Relaxed structures from a DFT study of the etch step (*O)2Si(OH)2 + H2O(g) + H2O(g) → (*O)Si(OH)3 + *OH + H2O(g) (H2O breaking the Si-O back bond, with a second H2O as the proton's relay; once the site has reacted with 1 H2O) on α-cristobalite SiO2(101) with 4.9 single silanols per nm²

They can include metastable forms and reference structures, such as a clean host or a free molecule. Learned potentials proposed many of the starting structures, and made any amorphous part.

A slab (H18O65Si32), relaxed in r2SCAN+rVV10 with the first 40 atoms held:
115
Lattice="12.8567 0 0 -2.0524 12.6918 0 0 0 25" pbc="T T F"
H 7.08 2.814 6
H 3.353 5.987 6
H -0.375 9.16 6
H 8.755 12.333 6
H 1.73 0.184 6.474
H 10.859 3.357 6.474
H 7.132 6.53 6.474
H 3.405 9.703 6.474
O 5.86 1.102 7.332
O 2.133 4.275 7.332
O 11.262 7.448 7.332
O 7.535 10.621 7.332
Si 6.589 2.542 7.355
Si 2.862 5.715 7.355
Si -0.866 8.888 7.355
Si 8.264 12.061 7.355
Si 2.254 0.295 7.843
O 9.267 0.518 7.774
Si 11.383 3.467 7.843
O 5.539 3.691 7.774
Si 7.656 6.64 7.843
O 1.812 6.864 7.774
Si 3.929 9.813 7.843
O 10.941 10.037 7.774
O 0 2.816 7.898
O 9.129 5.989 7.898
O 5.402 9.162 7.898
O 1.675 12.335 7.898
Si 5.232 0.017 8.345
O 2.383 1.84 8.29
Si 1.505 3.19 8.345
O 11.512 5.013 8.29
Si 10.634 6.363 8.345
O 7.785 8.186 8.29
Si 6.907 9.536 8.345
O 4.058 11.358 8.29
O 7.806 2.577 8.414
O 4.078 5.75 8.414
O 0.351 8.923 8.414
O 9.481 12.096 8.414
Si 9.104 1.717 8.854
O 10.405 2.672 8.865
Si 5.378 4.893 8.852
O 6.679 5.847 8.862
Si 1.65 8.066 8.855
O 2.953 9.02 8.861
Si 10.782 11.238 8.855
O -0.774 12.196 8.86
O 5.27 0.656 9.826
O 1.508 3.849 9.815
O 10.632 7.014 9.821
O 6.951 10.166 9.824
O 8.896 1.117 10.348
O 5.197 4.31 10.351
O 1.453 7.506 10.355
O 10.614 10.675 10.359
H 5.279 11.926 11.011
O -0.034 2.275 11.244
Si 0.797 3.664 11.246
Si 6.22 9.938 11.243
Si 4.546 0.522 11.261
O 9.037 5.511 11.27
Si 9.923 6.868 11.259
O 5.476 8.503 11.276
O 1.756 11.778 11.316
O 3.46 1.712 11.468
O -0.189 4.906 11.543
O 5.099 11.092 11.46
O 8.976 8.138 11.558
Si 9.349 1.465 11.876
Si 5.626 4.531 11.896
Si 1.9 7.75 11.896
Si 11.053 10.963 11.895
O 9.522 3.059 12.064
O 10.794 0.829 12.196
O 7.095 3.929 12.211
O 3.363 7.129 12.161
O 2.016 9.319 12.245
O -0.333 10.383 12.205
O -1.718 12.544 12.199
O 5.72 6.089 12.277
O 5.664 0.741 12.387
Si 12.349 1.213 12.383
O 1.953 3.678 12.383
Si 8.643 4.379 12.363
O 11.076 6.84 12.396
Si 4.915 7.483 12.411
O 7.351 10.042 12.397
Si 1.23 10.716 12.428
Si 3.258 2.771 12.684
Si -0.443 5.989 12.724
Si 8.705 9.221 12.737
O 4.568 3.723 12.824
O 0.82 6.993 12.836
O 9.969 10.225 12.844
O 8.25 0.828 12.86
Si 6.791 0.639 13.547
O -0.238 1.871 13.847
O 8.914 4.937 13.863
O 5.114 8.146 13.875
H 5 11.155 13.886
O 1.481 11.354 13.904
O 2.895 2.01 14.075
O -0.795 5.229 14.12
O 8.361 8.482 14.143
H 0.672 1.806 14.169
H 9.833 4.93 14.164
H 6.016 8.209 14.213
H 2.386 11.318 14.245
H 3.367 1.207 14.317
H -0.36 4.391 14.31
O 4.603 11.912 14.326
H 6.263 2.637 14.379
H 8.906 7.745 14.432
O 6.484 1.751 14.677

A slab (H22O67Si32), relaxed in r2SCAN+rVV10 with the first 40 atoms held:
121
Lattice="12.8567 0 0 -2.0524 12.6918 0 0 0 25" pbc="T T F"
H 7.08 2.814 6
H 3.353 5.987 6
H -0.375 9.16 6
H 8.755 12.333 6
H 1.73 0.184 6.474
H 10.859 3.357 6.474
H 7.132 6.53 6.474
H 3.405 9.703 6.474
O 5.86 1.102 7.332
O 2.133 4.275 7.332
O 11.262 7.448 7.332
O 7.535 10.621 7.332
Si 6.589 2.542 7.355
Si 2.862 5.715 7.355
Si -0.866 8.888 7.355
Si 8.264 12.061 7.355
Si 2.254 0.295 7.843
O 9.267 0.518 7.774
Si 11.383 3.467 7.843
O 5.539 3.691 7.774
Si 7.656 6.64 7.843
O 1.812 6.864 7.774
Si 3.929 9.813 7.843
O 10.941 10.037 7.774
O 0 2.816 7.898
O 9.129 5.989 7.898
O 5.402 9.162 7.898
O 1.675 12.335 7.898
Si 5.232 0.017 8.345
O 2.383 1.84 8.29
Si 1.505 3.19 8.345
O 11.512 5.013 8.29
Si 10.634 6.363 8.345
O 7.785 8.186 8.29
Si 6.907 9.536 8.345
O 4.058 11.358 8.29
O 7.806 2.577 8.414
O 4.078 5.75 8.414
O 0.351 8.923 8.414
O 9.481 12.096 8.414
Si 1.649 8.062 8.85
Si 9.108 1.718 8.851
O 10.406 2.675 8.863
Si 5.377 4.891 8.856
O 6.677 5.849 8.861
O 2.951 9.022 8.862
Si 10.781 11.239 8.854
O -0.771 12.192 8.861
O 5.224 0.618 9.85
O 1.517 3.9 9.783
O 10.646 7.028 9.815
O 6.951 10.17 9.823
O 1.463 7.461 10.336
O 8.931 1.119 10.351
O 5.211 4.311 10.359
O 10.592 10.688 10.359
H 5.287 11.947 11.026
O 0.085 2.279 11.233
Si 0.841 3.708 11.226
Si 4.583 0.56 11.338
O 9.02 5.574 11.268
Si 9.94 6.905 11.255
O 5.483 8.531 11.307
Si 6.247 9.955 11.254
O -0.204 4.905 11.525
O 9.013 8.189 11.547
O 5.137 11.117 11.495
O 1.79 11.836 11.541
O 3.52 1.761 11.571
Si 9.443 1.529 11.846
Si 5.667 4.534 11.898
Si 1.916 7.714 11.869
Si 11.081 10.966 11.882
O 9.604 3.13 11.964
O 3.385 7.097 12.147
O -0.314 10.338 12.123
O 10.883 0.892 12.174
O 7.139 3.926 12.195
O 2.048 9.286 12.178
O -1.656 12.542 12.196
O 2.026 3.814 12.315
Si 8.683 4.403 12.334
O 5.779 6.104 12.251
O 5.799 0.802 12.366
Si 12.448 1.236 12.38
O 11.09 6.853 12.395
Si 4.93 7.465 12.395
O 7.378 10.062 12.403
Si 1.231 10.647 12.49
Si 3.27 2.867 12.747
Si -0.437 5.983 12.713
Si 8.739 9.252 12.742
O 0.84 6.974 12.827
O 8.363 0.963 12.889
O 4.623 3.772 12.873
O 10 10.255 12.861
Si 6.908 0.703 13.535
H 5.019 11.248 13.629
O -0.13 1.903 13.834
O 8.959 4.907 13.85
O 5.108 8.092 13.894
O 1.434 11.018 14.049
H 0.804 1.924 14.115
O 2.782 2.229 14.133
H 9.882 4.918 14.139
O -0.792 5.221 14.107
O 8.382 8.496 14.138
H 6.015 8.164 14.221
H -0.355 4.382 14.296
O 4.823 11.943 14.27
H 6.342 2.644 14.485
H 8.968 7.806 14.46
H 2.069 10.428 14.552
H 3.309 1.598 14.724
O 6.557 1.74 14.733
H 3.795 9.08 14.961
H 1.827 12.431 15.087
O 3.282 9.772 15.408
H 3.884 10.53 15.435
O 4.009 0.559 15.602
H 4.955 0.762 15.584

A slab (H22O67Si32), relaxed in r2SCAN+rVV10 with the first 40 atoms held:
121
Lattice="12.8567 0 0 -2.0524 12.6918 0 0 0 25" pbc="T T F"
H 7.08 2.814 6
H 3.353 5.987 6
H -0.375 9.16 6
H 8.755 12.333 6
H 1.73 0.184 6.474
H 10.859 3.357 6.474
H 7.132 6.53 6.474
H 3.405 9.703 6.474
O 5.86 1.102 7.332
O 2.133 4.275 7.332
O 11.262 7.448 7.332
O 7.535 10.621 7.332
Si 6.589 2.542 7.355
Si 2.862 5.715 7.355
Si -0.866 8.888 7.355
Si 8.264 12.061 7.355
Si 2.254 0.295 7.843
O 9.267 0.518 7.774
Si 11.383 3.467 7.843
O 5.539 3.691 7.774
Si 7.656 6.64 7.843
O 1.812 6.864 7.774
Si 3.929 9.813 7.843
O 10.941 10.037 7.774
O 0 2.816 7.898
O 9.129 5.989 7.898
O 5.402 9.162 7.898
O 1.675 12.335 7.898
Si 5.232 0.017 8.345
O 2.383 1.84 8.29
Si 1.505 3.19 8.345
O 11.512 5.013 8.29
Si 10.634 6.363 8.345
O 7.785 8.186 8.29
Si 6.907 9.536 8.345
O 4.058 11.358 8.29
O 7.806 2.577 8.414
O 4.078 5.75 8.414
O 0.351 8.923 8.414
O 9.481 12.096 8.414
Si 9.109 1.72 8.845
Si 1.648 8.062 8.849
O 10.407 2.674 8.862
Si 5.376 4.891 8.856
O 6.678 5.846 8.862
O 2.95 9.022 8.863
Si 10.782 11.239 8.853
O -0.771 12.192 8.86
O 1.53 3.906 9.779
O 10.617 7.036 9.814
O 6.972 10.139 9.833
O 5.246 0.607 9.86
O 8.936 1.109 10.339
O 1.441 7.462 10.332
O 5.197 4.305 10.355
O 10.596 10.693 10.358
H 5.341 11.937 10.847
O 0.101 2.275 11.21
Si 0.857 3.705 11.221
Si 4.599 0.511 11.344
O 9.012 5.6 11.305
Si 9.933 6.93 11.272
O 5.443 8.561 11.348
Si 6.24 9.961 11.259
O 5.18 11.18 11.423
O -0.189 4.893 11.53
O 1.768 11.798 11.486
O 3.561 1.727 11.602
O 9.008 8.215 11.583
Si 9.464 1.544 11.819
O 9.613 3.143 11.92
Si 5.672 4.537 11.888
Si 1.917 7.686 11.862
Si 11.076 10.976 11.881
O 3.382 7.059 12.1
O -0.328 10.32 12.131
O 10.899 0.899 12.156
O 7.139 3.905 12.155
O 5.788 6.106 12.23
O 2.047 9.26 12.191
O -1.629 12.552 12.188
O 2.047 3.786 12.305
Si 8.675 4.397 12.332
O 5.784 0.663 12.429
Si 12.465 1.241 12.362
O 11.113 6.862 12.375
Si 4.918 7.453 12.417
O 7.353 10.07 12.434
Si 1.223 10.622 12.453
Si -0.437 5.975 12.714
Si 3.294 2.855 12.751
O 0.85 6.954 12.834
Si 8.74 9.28 12.785
O 8.387 0.985 12.872
O 4.641 3.765 12.876
O 9.981 10.311 12.863
Si 6.965 0.624 13.52
O -0.124 1.921 13.814
O 8.895 4.828 13.873
O 5.179 7.97 13.925
H 5.788 11.338 13.878
O 1.455 11.04 14.01
H 0.806 1.943 14.104
O 2.797 2.237 14.148
O -0.793 5.208 14.103
H -0.432 4.324 14.239
H 9.793 5.033 14.165
O 8.598 8.577 14.231
O 5.078 11.864 14.269
H 7.768 8.128 14.419
H 4.55 8.569 14.37
H 6.306 2.52 14.495
H 2.071 10.45 14.491
H 3.315 1.617 14.743
O 6.557 1.623 14.74
H 4.112 10.644 15.005
H 1.844 12.453 15.078
O 3.581 9.841 15.214
H 4.987 0.784 15.537
O 4.052 0.546 15.636
H 3.587 9.752 16.172

A slab (H22O67Si32), relaxed in r2SCAN+rVV10 with the first 40 atoms held:
121
Lattice="12.8567 0 0 -2.0524 12.6918 0 0 0 25" pbc="T T F"
H 7.08 2.814 6
H 3.353 5.987 6
H -0.375 9.16 6
H 8.755 12.333 6
H 1.73 0.184 6.474
H 10.859 3.357 6.474
H 7.132 6.53 6.474
H 3.405 9.703 6.474
O 5.86 1.102 7.332
O 2.133 4.275 7.332
O 11.262 7.448 7.332
O 7.535 10.621 7.332
Si 6.589 2.542 7.355
Si 2.862 5.715 7.355
Si -0.866 8.888 7.355
Si 8.264 12.061 7.355
Si 2.254 0.295 7.843
O 9.267 0.518 7.774
Si 11.383 3.467 7.843
O 5.539 3.691 7.774
Si 7.656 6.64 7.843
O 1.812 6.864 7.774
Si 3.929 9.813 7.843
O 10.941 10.037 7.774
O 0 2.816 7.898
O 9.129 5.989 7.898
O 5.402 9.162 7.898
O 1.675 12.335 7.898
Si 5.232 0.017 8.345
O 2.383 1.84 8.29
Si 1.505 3.19 8.345
O 11.512 5.013 8.29
Si 10.634 6.363 8.345
O 7.785 8.186 8.29
Si 6.907 9.536 8.345
O 4.058 11.358 8.29
O 7.806 2.577 8.414
O 4.078 5.75 8.414
O 0.351 8.923 8.414
O 9.481 12.096 8.414
Si 1.649 8.061 8.846
Si 9.107 1.717 8.853
O 10.405 2.675 8.863
Si 5.378 4.892 8.855
O 6.678 5.85 8.861
O 2.951 9.02 8.863
Si 10.781 11.239 8.854
O -0.771 12.192 8.861
O 5.22 0.617 9.848
O 1.524 3.899 9.785
O 10.646 7.029 9.815
O 6.949 10.173 9.822
O 1.46 7.434 10.322
O 8.931 1.121 10.353
O 5.213 4.318 10.36
O 10.595 10.69 10.36
H 5.314 11.998 11.048
O 0.079 2.293 11.235
Si 0.846 3.717 11.228
Si 4.591 0.592 11.342
O 9.026 5.577 11.274
Si 9.941 6.911 11.256
O 5.463 8.571 11.32
Si 6.238 9.99 11.255
O 3.536 1.805 11.549
O -0.19 4.924 11.522
O 9.014 8.194 11.549
O 5.134 11.156 11.482
O 1.775 11.886 11.585
Si 1.914 7.726 11.846
Si 9.438 1.524 11.854
Si 5.664 4.561 11.898
Si -1.775 10.974 11.883
O 9.588 3.127 11.979
O 2.046 9.308 12.084
O -0.314 10.349 12.131
O 10.885 0.9 12.175
O 7.132 3.953 12.209
O 5.778 6.135 12.235
O 3.376 7.108 12.152
O -1.655 12.551 12.192
O 2.019 3.82 12.33
Si 8.681 4.41 12.343
O 5.812 0.845 12.356
Si 12.449 1.244 12.379
O 11.093 6.862 12.395
Si 4.921 7.488 12.391
O 7.379 10.081 12.396
Si 1.239 10.652 12.476
Si 3.278 2.884 12.746
Si -0.429 6 12.709
Si 8.734 9.265 12.737
O 0.838 7.01 12.829
O 8.368 0.933 12.89
O 4.614 3.814 12.878
O 9.999 10.263 12.86
Si 6.902 0.737 13.546
O -0.123 1.912 13.833
H 4.883 11.249 13.821
O 8.962 4.924 13.856
O 5.07 8.1 13.902
O 1.488 10.947 14.049
H 0.81 1.918 14.116
O 2.813 2.215 14.125
H 9.884 4.926 14.148
O -0.757 5.236 14.109
O 8.372 8.511 14.133
H 5.967 8.227 14.239
H -0.356 4.371 14.261
H 6.371 2.733 14.394
H 8.942 7.803 14.446
O 4.745 12.034 14.357
H 1.89 10.182 14.536
H 3.353 1.564 14.687
O 6.59 1.845 14.69
H 3.516 8.586 14.857
H 1.929 12.362 15.078
O 2.657 8.856 15.223
H 2.15 8.047 15.329
O 4.057 0.521 15.552
H 5 0.717 15.615

A slab (H22O67Si32), relaxed in r2SCAN+rVV10 with the first 40 atoms held:
121
Lattice="12.8567 0 0 -2.0524 12.6918 0 0 0 25" pbc="T T F"
H 7.08 2.814 6
H 3.353 5.987 6
H -0.375 9.16 6
H 8.755 12.333 6
H 1.73 0.184 6.474
H 10.859 3.357 6.474
H 7.132 6.53 6.474
H 3.405 9.703 6.474
O 5.86 1.102 7.332
O 2.133 4.275 7.332
O 11.262 7.448 7.332
O 7.535 10.621 7.332
Si 6.589 2.542 7.355
Si 2.862 5.715 7.355
Si -0.866 8.888 7.355
Si 8.264 12.061 7.355
Si 2.254 0.295 7.843
O 9.267 0.518 7.774
Si 11.383 3.467 7.843
O 5.539 3.691 7.774
Si 7.656 6.64 7.843
O 1.812 6.864 7.774
Si 3.929 9.813 7.843
O 10.941 10.037 7.774
O 0 2.816 7.898
O 9.129 5.989 7.898
O 5.402 9.162 7.898
O 1.675 12.335 7.898
Si 5.232 0.017 8.345
O 2.383 1.84 8.29
Si 1.505 3.19 8.345
O 11.512 5.013 8.29
Si 10.634 6.363 8.345
O 7.785 8.186 8.29
Si 6.907 9.536 8.345
O 4.058 11.358 8.29
O 7.806 2.577 8.414
O 4.078 5.75 8.414
O 0.351 8.923 8.414
O 9.481 12.096 8.414
Si 5.383 4.895 8.847
Si 1.65 8.065 8.85
Si 9.1 1.713 8.859
O 10.404 2.667 8.866
O 6.68 5.855 8.859
O 2.952 9.021 8.86
Si 10.782 11.237 8.85
O -0.777 12.197 8.862
O 5.24 0.663 9.821
O 1.498 3.817 9.837
O 10.639 7.033 9.813
O 6.97 10.189 9.813
O 5.239 4.314 10.342
O 1.46 7.479 10.34
O 10.614 10.647 10.344
O 8.877 1.113 10.36
H 5.29 11.989 10.999
Si 6.233 9.984 11.23
Si 4.533 0.565 11.272
O -0.094 2.313 11.303
Si 0.798 3.666 11.281
O 9.078 5.539 11.286
Si 9.945 6.904 11.257
O 5.462 8.569 11.257
O 5.129 11.151 11.448
O 1.72 11.837 11.365
O 3.488 1.787 11.494
O -0.15 4.944 11.568
O 8.991 8.166 11.563
Si 9.328 1.475 11.888
Si 5.671 4.591 11.879
Si 1.939 7.768 11.862
Si 11.071 10.952 11.869
O 9.548 3.068 12.026
O 3.397 7.134 12.129
O 2.055 9.346 12.141
O -1.712 12.545 12.12
O 10.763 0.801 12.215
O 7.129 3.972 12.213
O 5.801 6.162 12.201
O -0.327 10.361 12.187
O 5.695 0.754 12.349
Si 12.324 1.178 12.37
O 1.918 3.625 12.449
Si 8.679 4.389 12.35
O 11.108 6.886 12.384
Si 4.943 7.516 12.38
O 7.36 10.068 12.389
Si 1.236 10.71 12.428
Si 3.318 2.846 12.721
Si -0.404 6.054 12.721
Si 8.715 9.255 12.736
O 4.55 3.887 12.791
O 0.865 7.042 12.838
O 9.979 10.258 12.844
O 8.244 0.905 12.931
Si 6.75 0.663 13.565
H 4.882 11.154 13.68
O 12.57 1.716 13.898
O 9.007 4.904 13.867
O 5.121 8.157 13.855
O 1.451 11.216 13.946
H 9.949 5.009 14.078
O -0.787 5.345 14.14
H 0.612 1.644 14.243
O 3.153 2.113 14.156
H 6.014 8.226 14.214
O 8.372 8.538 14.153
H 2.355 11.332 14.268
O 4.608 11.878 14.254
H -0.162 4.734 14.539
O 6.3 1.75 14.648
H 3.977 1.937 14.631
H 9.018 7.959 14.562
H 9.828 0.483 14.927
H 11.063 1.38 15.034
H 6.988 2.241 15.192
H 8.393 3.764 15.32
O 10.213 1.187 15.458
H 8.964 2.421 15.815
O 8.186 3.011 15.892

A slab (H20O66Si32), relaxed in r2SCAN+rVV10 with the first 40 atoms held:
118
Lattice="12.8567 0 0 -2.0524 12.6918 0 0 0 25" pbc="T T F"
H 7.08 2.814 6
H 3.353 5.987 6
H -0.375 9.16 6
H 8.755 12.333 6
H 1.73 0.184 6.474
H 10.859 3.357 6.474
H 7.132 6.53 6.474
H 3.405 9.703 6.474
O 5.86 1.102 7.332
O 2.133 4.275 7.332
O 11.262 7.448 7.332
O 7.535 10.621 7.332
Si 6.589 2.542 7.355
Si 2.862 5.715 7.355
Si -0.866 8.888 7.355
Si 8.264 12.061 7.355
Si 2.254 0.295 7.843
O 9.267 0.518 7.774
Si 11.383 3.467 7.843
O 5.539 3.691 7.774
Si 7.656 6.64 7.843
O 1.812 6.864 7.774
Si 3.929 9.813 7.843
O 10.941 10.037 7.774
O 0 2.816 7.898
O 9.129 5.989 7.898
O 5.402 9.162 7.898
O 1.675 12.335 7.898
Si 5.232 0.017 8.345
O 2.383 1.84 8.29
Si 1.505 3.19 8.345
O 11.512 5.013 8.29
Si 10.634 6.363 8.345
O 7.785 8.186 8.29
Si 6.907 9.536 8.345
O 4.058 11.358 8.29
O 7.806 2.577 8.414
O 4.078 5.75 8.414
O 0.351 8.923 8.414
O 9.481 12.096 8.414
Si 9.108 1.721 8.845
Si 10.777 11.237 8.848
O 10.408 2.679 8.864
Si 5.379 4.892 8.852
O 6.68 5.847 8.863
Si 1.651 8.065 8.852
O 2.952 9.02 8.864
O -0.775 12.19 8.864
O 1.526 3.864 9.81
O 10.653 7.017 9.818
O 6.923 10.158 9.831
O 5.247 0.604 9.854
O 8.942 1.144 10.345
O 5.202 4.305 10.348
O 10.545 10.659 10.337
O 1.455 7.495 10.352
O 9.137 5.404 11.22
O 5.47 8.467 11.245
Si 4.466 0.445 11.259
O 0.154 2.183 11.253
Si 0.875 3.631 11.26
Si 9.954 6.803 11.25
Si 6.199 9.915 11.256
O 1.61 11.727 11.267
O 3.45 1.709 11.411
O -0.181 4.809 11.588
O 8.958 8.029 11.572
O 5.075 11.036 11.563
H 5.397 11.94 11.697
Si 9.47 1.415 11.848
Si 5.668 4.498 11.886
Si 1.914 7.706 11.891
Si 11.029 10.855 11.867
O 10.936 0.796 12.095
O -0.385 10.164 12.078
O 9.575 2.99 12.192
O 7.149 3.906 12.154
O 3.379 7.093 12.152
O -1.626 12.418 12.226
O 5.743 6.056 12.284
O 2.01 9.273 12.279
Si 12.487 1.123 12.364
O 2.036 3.702 12.388
Si 8.691 4.334 12.359
O 11.107 6.79 12.387
Si 4.932 7.45 12.394
O 7.358 9.981 12.392
Si 1.138 10.627 12.355
O 5.445 0.602 12.54
Si 3.312 2.739 12.661
Si -0.423 5.933 12.732
Si 8.688 9.129 12.736
O 8.436 0.629 12.8
O 4.642 3.655 12.817
O 0.848 6.927 12.831
O 9.95 10.139 12.837
H 3.681 12.533 13.073
O 8.933 5.001 13.824
O 1.338 11.354 13.803
O -0.159 1.756 13.852
O 5.14 8.12 13.857
O 2.931 1.941 14.032
H 6.524 2.231 14.116
O 8.35 8.377 14.139
H 3.395 1.112 14.197
H 0.758 1.742 14.166
H 9.842 4.969 14.154
O -0.782 5.215 14.152
H 6.047 8.156 14.189
H 5.186 11.082 14.208
H 8.737 7.508 14.293
Si 7.932 0.532 14.356
H -0.315 4.403 14.372
O 4.851 11.955 14.44
H 1.47 10.796 14.572
O 7.148 1.884 14.763
O 9.163 0.255 15.365
H 9.906 0.861 15.391

A slab (H20O66Si32), relaxed in r2SCAN+rVV10 with the first 40 atoms held:
118
Lattice="12.8567 0 0 -2.0524 12.6918 0 0 0 25" pbc="T T F"
H 7.08 2.814 6
H 3.353 5.987 6
H -0.375 9.16 6
H 8.755 12.333 6
H 1.73 0.184 6.474
H 10.859 3.357 6.474
H 7.132 6.53 6.474
H 3.405 9.703 6.474
O 5.86 1.102 7.332
O 2.133 4.275 7.332
O 11.262 7.448 7.332
O 7.535 10.621 7.332
Si 6.589 2.542 7.355
Si 2.862 5.715 7.355
Si -0.866 8.888 7.355
Si 8.264 12.061 7.355
Si 2.254 0.295 7.843
O 9.267 0.518 7.774
Si 11.383 3.467 7.843
O 5.539 3.691 7.774
Si 7.656 6.64 7.843
O 1.812 6.864 7.774
Si 3.929 9.813 7.843
O 10.941 10.037 7.774
O 0 2.816 7.898
O 9.129 5.989 7.898
O 5.402 9.162 7.898
O 1.675 12.335 7.898
Si 5.232 0.017 8.345
O 2.383 1.84 8.29
Si 1.505 3.19 8.345
O 11.512 5.013 8.29
Si 10.634 6.363 8.345
O 7.785 8.186 8.29
Si 6.907 9.536 8.345
O 4.058 11.358 8.29
O 7.806 2.577 8.414
O 4.078 5.75 8.414
O 0.351 8.923 8.414
O 9.481 12.096 8.414
Si 9.105 1.717 8.849
Si 10.781 11.239 8.849
O 10.405 2.676 8.863
Si 5.379 4.892 8.853
O 6.682 5.845 8.862
Si 1.653 8.066 8.853
O 2.954 9.019 8.862
O -0.776 12.196 8.862
O 5.241 0.661 9.827
O 1.518 3.862 9.81
O 10.633 7.004 9.828
O 6.911 10.178 9.819
O 8.929 1.124 10.345
O 10.598 10.665 10.35
O 5.199 4.311 10.351
O 1.469 7.497 10.355
Si 4.49 0.471 11.24
O -0.007 2.275 11.228
Si 0.819 3.67 11.243
O 5.589 8.389 11.22
Si 6.188 9.903 11.232
O 1.659 11.74 11.244
O 9.077 5.503 11.327
Si 9.952 6.864 11.279
O 3.405 1.665 11.462
O 5.028 10.994 11.462
O -0.178 4.901 11.551
O 9.01 8.141 11.578
Si 9.417 1.436 11.851
Si 5.644 4.475 11.901
Si 1.934 7.744 11.889
Si 11.05 10.951 11.878
O 9.568 3.027 12.074
O 10.863 0.793 12.186
O 7.126 3.879 12.159
O 3.408 7.152 12.157
O 2.018 9.315 12.239
O -0.372 10.298 12.203
O -1.65 12.53 12.165
H 6.465 0.726 12.326
O 5.733 6.022 12.339
Si 12.42 1.2 12.362
O 1.967 3.674 12.385
Si 8.661 4.333 12.37
O 11.117 6.856 12.404
Si 4.975 7.443 12.388
O 7.336 10.042 12.383
Si 1.187 10.688 12.385
H 4.833 11.208 12.391
O 5.52 0.59 12.486
Si 3.258 2.735 12.674
Si -0.409 5.991 12.728
Si 8.695 9.237 12.726
O 4.577 3.661 12.802
O 0.87 6.972 12.84
O 9.923 10.292 12.847
O 8.33 0.772 12.859
O -0.172 1.83 13.837
O 5.225 8.164 13.831
O 8.906 4.827 13.901
O 1.419 11.356 13.854
H 0.752 1.799 14.135
O 2.866 1.98 14.066
O -0.772 5.24 14.129
H 2.34 11.433 14.131
H 9.834 4.908 14.164
H 6.132 8.103 14.162
O 8.355 8.523 14.151
O 5.143 11.487 14.187
H 8.306 11.994 14.164
Si 8.251 0.045 14.332
H 3.331 1.164 14.28
H -0.304 4.426 14.341
H 5.458 10.609 14.429
H 8.975 7.888 14.517
O 7.662 12.258 14.827
O 7.572 1.043 15.403
H 7.919 1.931 15.498

A slab (H20O66Si32), relaxed in r2SCAN+rVV10 with the first 40 atoms held:
118
Lattice="12.8567 0 0 -2.0524 12.6918 0 0 0 25" pbc="T T F"
H 7.08 2.814 6
H 3.353 5.987 6
H -0.375 9.16 6
H 8.755 12.333 6
H 1.73 0.184 6.474
H 10.859 3.357 6.474
H 7.132 6.53 6.474
H 3.405 9.703 6.474
O 5.86 1.102 7.332
O 2.133 4.275 7.332
O 11.262 7.448 7.332
O 7.535 10.621 7.332
Si 6.589 2.542 7.355
Si 2.862 5.715 7.355
Si -0.866 8.888 7.355
Si 8.264 12.061 7.355
Si 2.254 0.295 7.843
O 9.267 0.518 7.774
Si 11.383 3.467 7.843
O 5.539 3.691 7.774
Si 7.656 6.64 7.843
O 1.812 6.864 7.774
Si 3.929 9.813 7.843
O 10.941 10.037 7.774
O 0 2.816 7.898
O 9.129 5.989 7.898
O 5.402 9.162 7.898
O 1.675 12.335 7.898
Si 5.232 0.017 8.345
O 2.383 1.84 8.29
Si 1.505 3.19 8.345
O 11.512 5.013 8.29
Si 10.634 6.363 8.345
O 7.785 8.186 8.29
Si 6.907 9.536 8.345
O 4.058 11.358 8.29
O 7.806 2.577 8.414
O 4.078 5.75 8.414
O 0.351 8.923 8.414
O 9.481 12.096 8.414
Si 9.107 1.718 8.845
Si 10.78 11.238 8.849
O 10.405 2.679 8.864
Si 5.377 4.892 8.852
O 6.681 5.844 8.864
Si 1.65 8.065 8.853
O 2.954 9.018 8.863
O -0.776 12.194 8.862
O 5.255 0.635 9.839
O 1.535 3.872 9.805
O 10.649 6.999 9.828
O 6.902 10.163 9.833
O 8.943 1.111 10.333
O 5.189 4.303 10.347
O 10.577 10.663 10.343
O 1.451 7.493 10.35
Si 4.496 0.427 11.248
O 0.136 2.205 11.232
O 1.696 11.684 11.22
Si 0.873 3.644 11.25
O 9.134 5.435 11.295
Si 9.979 6.816 11.279
O 5.59 8.387 11.282
Si 6.24 9.871 11.279
O 3.435 1.642 11.459
O -0.168 4.828 11.585
O 9.013 8.063 11.603
O 5.052 10.904 11.659
H 5.22 11.856 11.654
Si 9.488 1.391 11.83
Si 5.671 4.451 11.885
Si 1.947 7.698 11.88
Si 11.086 10.887 11.864
O 10.952 0.767 12.078
O 9.604 2.977 12.115
O 7.156 3.846 12.103
O 3.413 7.065 12.087
O -0.328 10.208 12.09
O -1.578 12.456 12.201
Si 12.495 1.136 12.345
Si 8.69 4.288 12.349
O 5.749 5.989 12.344
O 2.065 9.262 12.262
O 2.039 3.693 12.378
O 11.142 6.804 12.406
Si 4.959 7.399 12.408
O 7.417 10.006 12.385
Si 1.208 10.625 12.352
O 5.541 0.421 12.482
Si 3.289 2.711 12.673
Si -0.389 5.942 12.745
O 8.456 0.634 12.804
O 4.652 3.58 12.804
O 0.891 6.923 12.835
Si 8.75 9.177 12.752
O 10.011 10.187 12.849
H 5.807 1.196 13.003
O -0.157 1.774 13.83
H 5.126 11.211 13.758
O 1.347 11.315 13.825
O 8.87 4.813 13.879
O 5.078 8.072 13.874
O 2.901 1.938 14.055
H 3.26 1.053 14.192
H 0.757 1.759 14.153
H 9.776 4.815 14.216
O -0.741 5.213 14.159
H 5.959 8.229 14.234
O 8.413 8.476 14.18
H 2.222 11.277 14.225
Si 7.947 0.512 14.351
H -0.294 4.387 14.363
H 8.948 7.732 14.467
O 6.754 1.612 14.582
O 5.295 11.721 14.563
H 7.011 2.503 14.833
H 9.916 0.373 15.436
O 9.117 0.902 15.401
